Relaxed structures: amorphous Si45Y35B20 oxynitride with 20% N

A learned potential made each cell by melting and quenching, and DFT then relaxed it at 0 K.

A cell of the glass, with its volume free (B8N12O49Si17Y14), relaxed in r2SCAN+rVV10:
100
Lattice="10.6895 0 0 0 10.6895 0 0 0 10.6895" pbc="T T T"
O 8.274 6.865 0.107
Si 3.704 0.413 0.321
O 7.37 1.115 0.27
Si 7.177 8.075 0.347
Si 10.365 3.185 0.418
B 1.485 1.14 0.579
Y 4.424 3.867 0.558
O 8.698 3.114 0.689
N 0.204 1.647 0.848
O 4.566 1.671 0.971
O 2.453 4.212 1.031
O 5.964 7.387 1.139
O 4.63 9.849 1.05
N 2.229 0.094 1.294
N 10.588 4.513 1.394
Y 3.755 7.86 1.4
O 7.589 9.292 1.386
Y 9.499 10.688 1.625
N 1.42 6.842 1.739
O 10.218 8.637 1.708
Si 1.425 5.092 1.842
Y 6.106 0.467 1.987
Si 0.091 7.426 2.624
O 4.745 4.108 2.857
Y 8.986 3.969 2.993
Si 2.143 10.589 2.983
N 9.504 6.346 3.112
O 7.87 1.891 3.25
O 4.168 6.777 3.218
Y 7.553 7.772 3.28
O 2.81 9.186 3.416
O 1.832 4.983 3.526
N 0.477 0.157 3.577
O 2.538 1.402 3.744
Si 5.037 5.472 3.672
O 6.649 5.786 3.728
O 8.836 9.639 3.704
O 5.485 1.131 3.94
N 0.301 3.167 4.133
N 0.313 8.036 4.262
Si 0.968 1.681 4.357
B 0.848 4.461 4.412
Si 10.275 9.603 4.409
Si 6.883 1.752 4.566
Si 9.954 6.601 4.747
Y 2.489 7.228 4.704
Y 4.15 2.822 4.806
O 6.425 8.864 4.75
O 8.617 4.163 5.244
O 4.597 5.256 5.237
O 6.305 3.087 5.272
N 0.414 5.478 5.374
O 7.454 0.625 5.623
O 8.642 7.001 5.58
Si 6.875 9.822 5.934
O 1.111 1.344 5.986
Y 6.855 5.369 6.027
O 10.216 9.959 5.988
O 3.775 0.772 6.169
O 3.43 9.101 6.407
B 4.244 10.251 6.406
B 9.095 3.9 6.468
O 2.999 3.463 6.717
O 1.467 7.643 6.778
Si 0.368 0.262 6.916
O 9.595 2.7 6.901
O 5.537 10.048 6.896
O 7.841 9.3 7.16
O 8.944 4.862 7.485
Y 0.239 5.984 7.544
Si 2.327 8.734 7.581
B 3.335 4.263 7.785
O 6.236 4.282 7.887
O 2.858 5.57 7.866
O 6.991 6.751 7.941
O 5.521 1.995 7.957
N 1.435 10.12 8.027
Y 3.183 1.62 8.153
Si 7.939 8.022 8.167
B 5.351 3.312 8.269
N 10.269 0.77 8.357
Si 9.608 2.307 8.488
O 9.479 7.55 8.45
Y 6.455 0.356 8.914
N 4.067 3.675 8.876
O 3.026 8.052 8.887
B 0.33 10.397 9.04
O 8.097 2.374 9.098
Y 7.646 5.022 9.344
Si 2.822 6.452 9.28
O 10.452 3.394 9.417
O 4.317 0.132 9.464
O 1.207 6.317 9.528
O 7.215 8.812 9.526
O 10.651 9.737 10.131
O 2.338 1.479 10.21
O 3.829 6.206 10.485
Y 10.435 7.569 10.513
B 7.623 2.505 10.605
O 6.564 3.487 10.57

A cell of the glass, with its volume free (B7N12O48Si18Y13), relaxed in r2SCAN+rVV10:
98
Lattice="10.8671 0 0 0 10.8671 0 0 0 10.8671" pbc="T T T"
O 6.053 4.833 0.115
N 6.272 9.555 0.054
O 0.407 0.783 0.372
Si 5.247 8.302 0.425
Y 2.21 10.202 0.63
O 4.357 0.771 0.667
Si 7.797 9.785 0.734
O 8.128 0.444 1.145
O 3.782 8.711 1.281
Si 9.286 5.281 1.52
Y 4.581 4.608 1.605
O 0.652 8.704 1.599
O 10.381 4.006 1.705
O 5.626 7.393 1.804
Y 9.747 1.455 2.032
O 7.924 8.837 2.077
N 9.807 6.769 2.245
Si 4.235 1.058 2.257
B 0.73 3.929 2.378
O 8.051 4.611 2.374
O 1.555 4.988 2.449
O 4.634 2.647 2.498
N 2.678 0.508 2.589
Si 4.21 7.78 2.623
O 0.984 2.695 2.892
N 3.608 6.201 2.883
Si 0.178 7.826 2.86
B 2.209 6.06 3.052
Si 8.641 7.866 3.113
O 5.375 0.448 3.318
Si 1.611 1.258 3.579
N 1.476 7.13 3.683
O 8.486 1.903 3.752
O 5.9 4.704 3.754
Si 7.47 5.171 3.776
O 7.659 6.777 3.826
N 0.085 0.556 3.869
Y 6.417 2.339 3.924
N 9.937 8.67 3.921
N 3.925 8.615 4.073
Si 2.38 8.22 4.684
Si 10.657 9.994 4.78
O 2.375 1.738 4.961
O 8.087 4.293 4.979
O 2.851 4.385 5.001
O 1.318 9.377 5.102
Y 4.503 5.742 5.196
O 7.001 8.971 5.171
Y 5.236 10.139 5.203
Y 9.705 1.95 5.51
Si 2.175 3.147 5.739
O 6.149 1.42 5.922
O 2.894 7.25 5.962
O 9.818 10.585 6.08
O 0.603 3.312 6.151
O 6.3 6.602 6.282
O 8.816 7.104 6.298
Si 7.292 7.916 6.351
O 0.703 6.573 6.487
B 2.046 6.572 6.823
O 4.995 4.288 6.993
Y 7.883 5.006 7.025
O 2.956 2.992 7.209
Si 10.169 6.98 7.25
B 6.149 1.492 7.287
B 4.323 3.157 7.333
O 4.451 10.171 7.317
O 8.787 2.907 7.386
O 2.249 9.224 7.619
O 2.566 5.837 7.824
O 7.315 8.677 7.754
O 5.042 2.118 7.931
O 9.83 5.553 7.985
B 3.348 9.948 8.079
N 7.12 0.978 8.218
Y 0.809 4.352 8.226
N 10.442 8.303 8.208
Y 8.827 10.014 8.308
Si 0.954 9.211 8.599
Si 8.214 2.175 8.732
O 0.389 10.77 8.695
O 6.935 5.598 8.826
Y 4.699 5.686 9.082
O 0.737 2.554 9.253
O 3.277 10.453 9.371
O 9.344 1.24 9.453
Y 5.293 0.286 9.68
Si 0.111 1.177 9.705
O 7.77 3.302 9.794
O 4.739 7.526 9.999
O 1.327 8.699 10.066
Si 7.474 4.902 10.201
O 0.878 5.704 10.288
O 8.931 9.284 10.497
N 3.262 4.771 10.621
B 2.071 5.303 10.566
Y 10.349 7.601 10.701
N 8.816 5.654 10.852

A cell of the glass, with its volume free (B8N12O49Si17Y14), relaxed in r2SCAN+rVV10:
100
Lattice="11.125 0 0 0 11.125 0 0 0 11.125" pbc="T T T"
N 6.191 1.785 0.086
N 7.733 4.207 0.113
N 11.057 10.372 0.242
O 5.068 6.948 0.318
O 10.537 7.89 0.312
O 1.95 6.369 0.518
O 8.552 10.608 0.616
B 10.922 9.123 0.847
O 3.527 9.954 0.827
O 10.606 3.332 0.955
Si 1.08 3.249 1.21
Y 10.169 1.232 1.5
O 1.412 1.674 1.455
O 5.646 3.989 1.47
Si 7.134 4.839 1.537
Y 7.17 9.352 1.723
Si 5.288 7.026 1.95
N 7.011 6.504 2.133
Y 0.696 6.513 2.246
O 0.032 8.927 2.232
Si 4.228 9.938 2.284
O 5.607 10.951 2.251
Y 6.38 1.805 2.397
O 1.522 4.306 2.36
N 5.115 8.519 2.666
O 4.258 6.071 2.76
O 9.775 6.326 2.798
O 8.398 1.376 2.884
O 7.933 4.359 2.913
Y 3.64 4.072 2.97
Si 8.314 5.952 3.268
O 3.103 10.394 3.362
Si 10.556 9.749 3.512
N 10.644 0.286 3.593
O 8.993 9.248 3.771
O 5.028 2.577 4.022
O 1.636 7.357 4.072
Si 9.258 1.102 4.281
Y 1.83 0.516 4.546
O 2.298 2.648 4.547
O 0.38 9.293 4.741
Y 3.885 7.235 4.804
O 9.737 2.492 4.891
O 3.092 5.064 4.9
O 8.172 6.199 4.866
B 1.083 8.132 5.039
N 8.235 0.168 5.332
O 7.04 8.62 5.292
Si 8.359 9.588 5.328
O 5.658 6.352 5.496
Si 4.902 2.02 5.58
N 4.056 0.589 5.716
Si 2.687 3.724 5.676
Si 7.047 7.031 5.716
B 4.26 10.416 5.822
O 4.24 9.162 5.887
O 6.393 1.97 6.193
O 1.246 7.957 6.36
O 4.038 3.164 6.481
O 1.042 0.141 6.584
Y 9.212 3.635 6.581
O 9.218 9.084 6.577
O 1.491 4.087 6.739
Si 7.507 0.883 6.791
O 10.096 5.958 7.05
O 3.531 6.883 7.335
O 7.571 6.99 7.282
O 8.529 1.851 7.552
B 0.923 3.028 7.619
Y 1.184 6.204 7.639
Y 11.109 9.548 7.578
O 6.85 10.776 7.586
B 1.469 0.645 7.833
N 1.785 2.015 7.978
O 10.803 3.32 8.029
Si 8.812 6.16 8.009
B 4.357 7.266 8.226
O 8.346 4.68 8.413
Y 7.391 9.003 8.613
O 1.427 10.83 8.84
Y 3.507 3.228 8.918
O 0.449 7.888 8.959
O 2.495 5.25 9.149
N 5.256 7.759 9.07
O 9.353 9.999 9.141
O 9.053 7.173 9.299
O 5.328 3.979 9.724
Y 9.604 3.56 10.003
N 11.067 5.506 10.045
Si 10.581 7.117 9.986
N 3.822 1.332 10.111
O 9.758 1.328 10.393
Si 1.595 5.319 10.498
B 5.598 7.777 10.465
Si 9.624 10.823 10.483
B 5.004 1.41 10.662
O 6.626 8.67 10.809
Y 2.165 0.065 10.937
Si 6.247 3.465 10.891
O 1.89 3.727 10.98

A cell of the glass, with its volume free (B8N13O48Si18Y13), relaxed in r2SCAN+rVV10:
100
Lattice="10.8196 0 0 0 10.8196 0 0 0 10.8196" pbc="T T T"
O 6.581 8.535 0.04
O 6.413 2.155 0.073
O 5.07 6.53 0.086
Si 6.716 6.906 0.129
O 9.471 4.908 0.203
Si 4.633 4.967 0.41
Y 0.737 8.862 0.844
B 9.727 0.31 0.88
O 8.477 0.9 1.077
O 3.076 8.498 1.069
O 4.949 10.278 1.107
Si 7.446 2.168 1.334
O 9.179 8.365 1.394
N 7.166 6.333 1.657
N 0.167 3.684 1.767
N 5.234 4.243 1.763
Si 9.521 4.506 1.83
O 10.635 0.293 1.927
Y 4.057 1.896 1.93
Y 6.964 9.733 1.931
N 8.008 3.622 1.968
Si 3.856 9.491 2.073
Si 8.559 7.182 2.318
Si 6.702 4.802 2.413
O 6.506 1.406 2.462
N 9.541 5.9 2.803
O 3.093 10.698 2.828
O 2.568 3.006 2.915
O 1.23 8.374 2.858
B 10.387 0.774 3.223
Si 1.02 3.259 3.155
O 4.821 8.756 3.2
O 7.715 8.139 3.422
O 0.319 1.811 3.735
O 9.398 0.327 4.012
Si 6.388 1.274 4.135
N 6.723 5.041 4.092
N 4.738 1.607 4.264
O 6.726 10.538 4.327
Si 1.036 8.123 4.399
O 0.699 4.192 4.471
Y 5.817 7.184 4.569
O 10.256 8.131 4.777
O 7.322 2.349 4.91
Y 10.08 5.871 4.941
Y 3.868 10.192 4.938
O 1.508 6.688 4.997
B 4.365 2.579 5.095
Y 8.571 9.385 5.167
Si 7.304 4.011 5.289
O 1.694 9.416 5.252
O 8.89 4.108 5.66
Y 9.988 2.098 5.762
N 4.09 3.567 5.898
O 4.265 8.306 5.913
O 7.151 7.96 5.996
Y 2.234 4.879 6.165
O 0.312 0.204 6.352
B 4.999 4.592 6.413
B 0.961 9.812 6.425
O 4.788 0.267 6.628
O 6.361 4.306 6.595
N 4.411 5.861 6.576
O 0.917 2.993 6.77
O 9.303 6.68 7.144
Si 4.311 7.383 7.245
O 8.78 1.238 7.539
O 0.787 6.254 7.623
N 0.918 9.074 7.617
O 8.935 9.721 7.568
B 8.185 0.054 7.769
B 10.226 6.025 7.833
Si 5.45 0.527 8.017
Y 7.586 7.975 8.073
O 2.335 1.201 8.246
Si 1.578 2.674 8.206
O 6.887 10.558 8.211
O 5.783 2.07 8.317
O 3.018 7.511 8.317
O 5.412 7.945 8.3
Si 1.368 7.673 8.381
Y 0.039 0.082 8.634
N 2.488 4.015 8.581
O 9.936 5.01 8.72
O 4.424 10.787 9.207
O 0.414 2.412 9.341
O 7.697 3.678 9.349
Si 6.2 3.053 9.51
B 3.492 4.222 9.519
Si 2.958 0.651 9.69
N 4.92 4.137 9.718
Si 8.551 5.017 9.659
N 7.624 6.369 9.657
O 0.878 7.478 9.912
Y 4.359 8.682 10.132
O 1.993 10.254 10.116
Y 0.803 4.311 10.462
O 10.018 10.45 10.592
O 3.176 1.805 10.758
O 3.017 4.861 10.808

A cell of the glass, with its volume free (B8N12O49Si17Y14), relaxed in r2SCAN+rVV10:
100
Lattice="10.9424 0 0 0 10.9424 0 0 0 10.9424" pbc="T T T"
N 1.166 0.988 0.112
O 8.779 4.243 0.231
Si 2.679 0.337 0.321
O 9.326 7.406 0.683
Y 7.816 0.04 0.836
Si 4.531 5.602 0.765
O 6.491 8.909 0.766
O 0.118 3.326 0.98
O 7.158 2.14 1.19
Si 0.245 1.689 1.303
Y 2.289 7.906 1.265
O 5.795 6.453 1.372
O 9.665 1.171 1.517
O 3.216 0.389 1.895
Si 5.8 7.974 1.918
B 9.301 7.669 2.01
O 3.687 5.121 2.121
O 4.249 8.501 2.177
Y 8.673 3.082 2.355
N 8.946 8.958 2.535
O 1.134 9.914 2.509
O 6.438 0.157 2.702
O 7.255 4.712 2.688
N 0.969 1.679 2.895
O 9.829 6.657 2.891
Si 1.942 0.274 3.024
O 1.51 7.291 3.146
O 10.795 4.188 3.418
B 6.288 4.515 3.447
N 6.425 8.139 3.516
Y 4.662 10.145 3.635
Si 3.641 4.763 3.752
Si 7.958 8.785 3.912
Si 0.975 3.043 3.968
O 2.492 3.626 3.952
Y 10.91 8.762 3.966
Si 7.005 0.765 4.095
Si 10.153 5.563 4.098
N 7.971 2.09 4.337
N 5.266 4.369 4.3
O 2.711 10.892 4.408
Si 1.87 6.908 4.703
O 7.712 10.296 4.723
N 3.291 6.071 4.757
O 8.889 5.223 4.996
O 5.686 0.784 5.116
O 0.374 6.219 5.077
Y 5.23 7.03 5.243
N 8.914 8.146 5.184
O 0.382 2.555 5.368
O 1.785 8.317 5.512
Y 9.701 1.218 5.595
O 4.755 9.102 5.704
O 10.295 10.056 5.745
Y 6.156 2.8 6.162
B 9.288 9.161 6.173
O 4.075 2.909 6.703
Y 2.807 9.984 6.656
Y 8.881 6.506 6.775
Y 6.441 10.078 6.844
O 2.343 1.177 6.938
O 6.686 6.631 6.864
O 7.539 1.084 7.13
B 2.893 2.397 7.156
N 8.603 9.145 7.43
B 5.861 5.799 7.634
O 6.199 4.463 7.744
O 10.021 4.982 7.743
O 10.023 1.147 7.783
O 4.687 10.798 7.949
N 4.593 6.222 8.088
O 2.285 3.142 8.195
O 8.497 3.185 8.189
Si 8.553 1.511 8.342
B 9.713 3.883 8.35
O 1.371 10.195 8.475
O 2.959 8.28 8.636
Y 0.992 1.438 8.79
Y 4.149 4.091 8.789
B 8.562 8.691 8.759
O 5.582 2.143 9.004
O 9.351 7.512 9.052
Si 4.977 0.668 9.324
Si 4.192 7.347 9.283
O 10.539 3.325 9.382
O 5.492 8.347 9.478
Si 1.792 9.061 9.528
O 7.729 9.24 9.715
O 8.219 1.2 9.849
O 3.612 1.078 10.15
B 6.327 9.175 10.258
O 5.896 10.656 10.282
Y 7.007 3.224 10.382
Si 10.337 7.217 10.372
N 0.732 8.188 10.435
O 10.901 5.675 10.496
N 3.599 6.619 10.721
Si 10.33 4.201 10.775
O 5.096 4.34 10.841
O 2.748 9.699 10.792

A cell of the glass, with its volume free (B8N12O51Si18Y14), relaxed in r2SCAN+rVV10:
103
Lattice="10.99 0 0 0 10.99 0 0 0 10.99" pbc="T T T"
O 8.646 7.373 0.004
O 2.478 10.848 0.02
O 9.736 1.008 0.086
O 8.485 3.096 0.129
O 0.084 3.915 0.176
O 7.137 0.779 0.324
Y 8.998 5.139 0.509
B 3.293 0.86 0.606
Y 6.227 7.352 0.568
Si 8.373 1.666 0.864
O 4.296 8.617 1.002
O 9.97 9.496 0.954
Si 2.874 7.785 1.255
B 0.624 3.676 1.41
O 2.03 3.89 1.381
Si 9.047 8.22 1.406
O 5.792 3.688 1.554
O 3.319 6.246 1.585
O 3.689 0.764 1.849
N 7.522 8.608 2.017
Si 2.707 4.996 2.433
N 10.003 7.224 2.383
N 8.525 1.507 2.487
O 2.275 8.467 2.624
N 10.893 3.39 2.672
O 8.369 5.367 2.683
Si 5.475 4.418 2.945
O 5.761 6.06 2.974
B 9.447 6.128 3.114
Y 3.843 10.11 3.117
O 3.901 4.247 3.247
Si 9.852 2.096 3.339
O 6.025 10.63 3.329
Si 6.894 9.26 3.392
N 1.577 5.511 3.495
O 10.912 0.906 3.778
Si 0.312 4.532 3.956
Y 0.646 7.51 3.959
O 5.676 8.221 3.957
Y 6.902 1.539 4.13
B 6.012 6.856 4.104
O 6.23 3.69 4.168
N 10.099 5.664 4.345
O 9.004 2.684 4.616
O 7.967 9.507 4.628
N 2.574 0.273 4.656
Si 0.884 0.236 4.919
Y 8.143 4.659 5.018
O 4.691 1.537 5.074
B 3.33 1.36 5.157
O 6.563 6.405 5.247
N 0.498 9.587 5.254
O 0.56 3.803 5.426
O 2.721 2.483 5.896
B 10.378 9.06 5.972
O 7.594 0.565 6.2
Si 7.96 9.952 6.189
O 0.597 1.145 6.282
O 1.954 6.762 6.257
O 10.418 7.741 6.297
Si 1.142 2.654 6.439
Y 4.79 3.361 6.417
O 6.937 2.968 6.626
O 9.496 9.851 6.734
O 9.068 5.15 6.915
O 4.427 5.553 6.878
O 7.135 8.976 7.144
Si 7.974 1.867 7.237
Y 0.227 5.587 7.237
Y 1.533 8.805 7.27
O 9.463 2.375 7.364
Si 3.096 6.334 7.371
Y 5.919 7.215 7.502
O 0.944 3.423 7.847
O 3.607 7.862 7.821
B 8.661 5.374 8.188
O 4.082 2.54 8.324
O 7.692 6.326 8.39
O 2.279 5.491 8.46
O 2.346 10.389 8.527
O 7.71 1.346 8.751
N 0.277 7.545 8.83
Y 8.95 8.16 8.762
O 9.489 4.914 9.188
N 5.407 0.156 9.417
Y 10.086 2.644 9.408
Si 4.869 1.771 9.536
O 5.752 8.003 9.565
Si 1.491 0.148 9.697
O 1.164 1.706 9.687
Y 4.036 9.287 9.746
O 0.071 10.316 9.707
Si 7.083 0.188 9.777
Y 2.458 3.706 9.823
N 8.333 10.003 9.767
B 1.103 7.64 9.892
O 5.997 2.861 10.018
O 4.252 4.708 10.517
Si 9.716 10.426 10.648
O 3.691 1.884 10.732
N 2.053 7.885 10.779
Si 5.69 4.154 10.949
O 6.81 5.333 10.93
